Relaxed point defects in As2Os6Mg15H36 (Imm2)

Each is one defect in a periodic cell, named by the atoms that it adds and removes. Nearby atoms may have rearranged, and its site needn't be the most stable one. Unless it was free, the lattice is the bulk crystal's, which may come from another functional.

Li in place of one Mg atom (As4H72LiMg29Os12, charge +1), loosely relaxed in r2SCAN:
118
Lattice="4.6675 -4.6215 6.5302 -4.6675 -4.6215 6.5302 0 -9.2429 -13.0604" pbc="T T T"
H -1.167 -10.397 -9.833
H 1.162 -10.393 -9.844
Mg -0.002 -9.259 -8.352
Mg -2.287 -11.522 -8.212
Mg 2.286 -11.522 -8.212
H -0.005 -6.934 -8.204
H -0.006 -11.558 -8.064
Os -2.306 -9.221 -6.561
Os 2.302 -9.222 -6.56
H -1.14 -10.438 -6.525
H 1.14 -10.444 -6.526
H 1.088 -8.051 -6.541
H -1.096 -8.045 -6.544
H 0.007 -11.671 -4.974
Mg -2.418 -11.634 -4.955
Mg 2.414 -11.634 -4.955
Mg -0.001 -13.879 -4.889
Mg -0.001 -9.281 -4.921
H -2.33 -9.22 -4.884
H 2.322 -9.222 -4.883
H 0.006 -6.961 -4.791
Mg 0.001 -4.611 -4.354
H -3.523 -12.776 -3.45
H 3.517 -12.777 -3.449
H -3.417 -10.4 -3.385
H 3.414 -10.399 -3.383
H 1.211 -14.983 -3.256
H -1.213 -12.758 -3.289
H 1.206 -12.758 -3.284
Os -0.002 -11.572 -3.287
H -1.203 -10.385 -3.296
H 1.197 -10.384 -3.288
Os -0.001 -16.17 -3.234
H -1.213 -14.985 -3.249
H -1.2 -8.18 -3.115
H 1.196 -8.184 -3.113
Os 0 -6.992 -3.103
H -1.23 -5.822 -3.096
H 1.235 -5.825 -3.096
Os 0.002 -2.245 -3.076
Li -0.011 -9.321 -1.947
Mg -2.42 -11.676 -1.773
Mg 2.415 -11.677 -1.775
H -2.382 -13.886 -1.714
H 2.381 -13.886 -1.714
Mg -0.002 -13.85 -1.65
H -0.013 -11.379 -1.588
Mg -2.447 -6.854 -1.645
Mg 2.448 -6.854 -1.645
H -0.012 -16.179 -1.536
H -0.007 -7.117 -1.403
Mg 0.001 -4.654 -1.398
H -0.003 -2.204 -1.383
H -1.17 -15.04 -0.055
H 1.17 -15.046 -0.055
H -1.213 -12.598 -0.065
H 1.204 -12.602 -0.067
As -3.181 -9.221 0.059
As 3.18 -9.215 0.052
H -1.216 -5.881 0.054
H 1.224 -5.887 0.053
H -1.177 -3.432 0.056
H 1.176 -3.439 0.056
H 0 -16.265 1.481
Mg -0.001 -13.841 1.473
H -0.001 -11.486 1.452
H 0.01 -7.002 1.596
H 0.005 -2.332 1.613
Mg -2.372 -11.581 1.656
Mg 2.37 -11.578 1.654
H -2.365 -4.606 1.729
Mg 0.002 -4.633 1.699
H 2.365 -4.608 1.728
Mg -2.343 -6.87 1.76
Mg 2.348 -6.871 1.76
H 1.17 -10.31 3.049
Os -0.001 -11.523 3.146
H -1.174 -10.313 3.059
Os -0.003 -16.164 3.166
H -1.255 -12.669 3.17
H 1.252 -12.669 3.164
H -1.18 -8.106 3.185
H 1.183 -8.107 3.188
Os 0.002 -6.899 3.286
H -1.225 -5.737 3.313
H 1.23 -5.738 3.315
H -1.23 -3.534 3.301
H 1.231 -3.532 3.292
Os -0.001 -2.374 3.306
H -3.439 -8.042 3.451
H 3.441 -8.04 3.45
H -3.477 -5.674 3.465
H 3.483 -5.674 3.464
Mg 0 -13.856 4.432
Mg 0 -9.222 4.729
H -0.002 -11.47 4.839
H -2.288 -9.245 4.895
H 2.295 -9.246 4.895
Mg -2.263 -6.943 4.947
Mg 2.266 -6.944 4.947
Mg 0.001 -4.619 4.878
H -0.004 -6.896 4.982
As -2.214 -4.625 6.497
As 2.214 -4.626 6.497
H -1.077 -10.422 6.574
H 1.084 -10.428 6.577
Os -2.296 -9.259 6.581
Os 2.299 -9.259 6.582
H -1.131 -8.038 6.586
H 1.128 -8.045 6.585
H 0.012 -6.921 8.135
Mg 0.002 -9.204 8.211
Mg -2.439 -6.87 8.202
Mg 2.438 -6.87 8.202
H 0.006 -11.531 8.298
H -1.198 -8.111 9.837
H 1.199 -8.109 9.829
Mg 0 -9.215 11.64

Li in place of one Mg atom (As4H72LiMg29Os12, atomic moments summing to 0.5 μB), loosely relaxed in r2SCAN:
118
Lattice="4.6675 -4.6215 6.5302 -4.6675 -4.6215 6.5302 0 -9.2429 -13.0604" pbc="T T T"
H -1.168 -10.385 -9.818
H 1.163 -10.382 -9.83
Mg -0.002 -9.237 -8.305
Mg -2.293 -11.512 -8.202
Mg 2.292 -11.512 -8.202
H -0.006 -11.56 -8.063
H -0.007 -6.885 -8.077
H -1.146 -10.436 -6.526
H 1.15 -10.443 -6.522
H -1.146 -8.042 -6.523
H 1.138 -8.049 -6.523
H 0.003 -11.642 -4.996
Mg -0.001 -13.871 -4.901
Mg -2.434 -11.619 -4.896
Mg 2.431 -11.619 -4.897
Mg -0.001 -9.255 -4.908
H -2.341 -9.241 -4.86
H 2.337 -9.239 -4.861
H 0.008 -6.92 -4.946
Mg 0 -4.617 -4.769
H -1.209 -14.996 -3.268
H 1.207 -14.995 -3.276
H -1.215 -12.768 -3.309
H 1.214 -12.765 -3.31
H -3.508 -12.728 -3.32
H 3.504 -12.729 -3.321
Os -0.002 -11.582 -3.304
H -1.188 -10.386 -3.279
H 1.184 -10.384 -3.279
H -3.434 -10.35 -3.252
H 3.432 -10.349 -3.253
H 1.182 -8.128 -3.252
Os 0 -6.925 -3.258
H -1.184 -8.127 -3.245
H -1.216 -5.743 -3.241
H 1.218 -5.745 -3.248
Os 0 -2.285 -3.221
Li -0.002 -9.26 -1.816
H -2.346 -13.872 -1.691
H 2.345 -13.868 -1.691
Mg -2.345 -11.595 -1.695
Mg 2.342 -11.595 -1.695
Mg -2.349 -6.897 -1.672
Mg 2.35 -6.897 -1.672
H -0.011 -16.191 -1.563
Mg -0.002 -13.855 -1.628
H -0.005 -11.444 -1.61
H -0.007 -6.999 -1.56
Mg 0 -4.634 -1.58
H -0.003 -2.232 -1.525
H -1.147 -15.066 -0.021
H 1.149 -15.073 -0.021
Os -2.337 -13.86 -0.008
Os 2.335 -13.86 -0.007
H -1.158 -12.641 -0.016
H 1.15 -12.648 -0.012
As -2.585 -9.234 0.014
As 2.584 -9.231 0.015
H -1.156 -5.837 -0.002
H 1.164 -5.846 0.001
H -1.152 -3.416 0.003
H 1.144 -3.425 0.006
H 0.003 -16.237 1.605
Mg -0.001 -13.866 1.615
H 0 -11.55 1.583
H 0.003 -7.004 1.598
H 0.004 -2.31 1.613
Mg -2.277 -11.543 1.659
Mg 2.274 -11.542 1.659
Mg -2.262 -6.946 1.671
Mg 2.262 -6.945 1.672
H -2.339 -4.613 1.685
Mg 0 -4.625 1.655
H 2.339 -4.614 1.685
H -1.172 -10.378 3.211
H 1.166 -10.374 3.199
H -1.17 -8.114 3.208
H 1.169 -8.114 3.207
Os -0.002 -16.129 3.293
H -1.236 -12.751 3.271
H 1.234 -12.749 3.263
Os -0.001 -11.591 3.279
H -3.46 -8.093 3.289
H 3.459 -8.092 3.291
Os 0 -6.9 3.288
H -3.469 -5.718 3.323
H -1.226 -5.735 3.293
H 1.227 -5.734 3.29
H 3.47 -5.719 3.325
H -1.229 -3.524 3.29
H 1.228 -3.522 3.281
Os -0.001 -2.362 3.306
Mg 0 -9.251 4.746
Mg -0.001 -13.861 4.767
H -2.319 -9.247 4.854
H 2.319 -9.248 4.853
Mg -2.288 -6.964 4.876
Mg 2.288 -6.965 4.877
Mg 0 -4.624 4.866
H -0.005 -11.549 4.969
H -0.003 -6.888 4.982
H -1.132 -10.434 6.537
H 1.14 -10.443 6.541
Os -2.327 -9.247 6.536
Os 2.328 -9.248 6.536
As -2.247 -4.628 6.475
As 2.246 -4.63 6.474
H -1.152 -8.036 6.55
H 1.144 -8.046 6.552
Mg 0.001 -9.231 8.147
H 0.012 -6.932 8.108
H 0.004 -11.58 8.151
Mg -2.448 -6.876 8.176
Mg 2.445 -6.876 8.176
H -1.203 -8.122 9.801
H 1.203 -8.12 9.793
Os -0.001 -6.943 9.8
Mg -0.001 -9.237 11.534
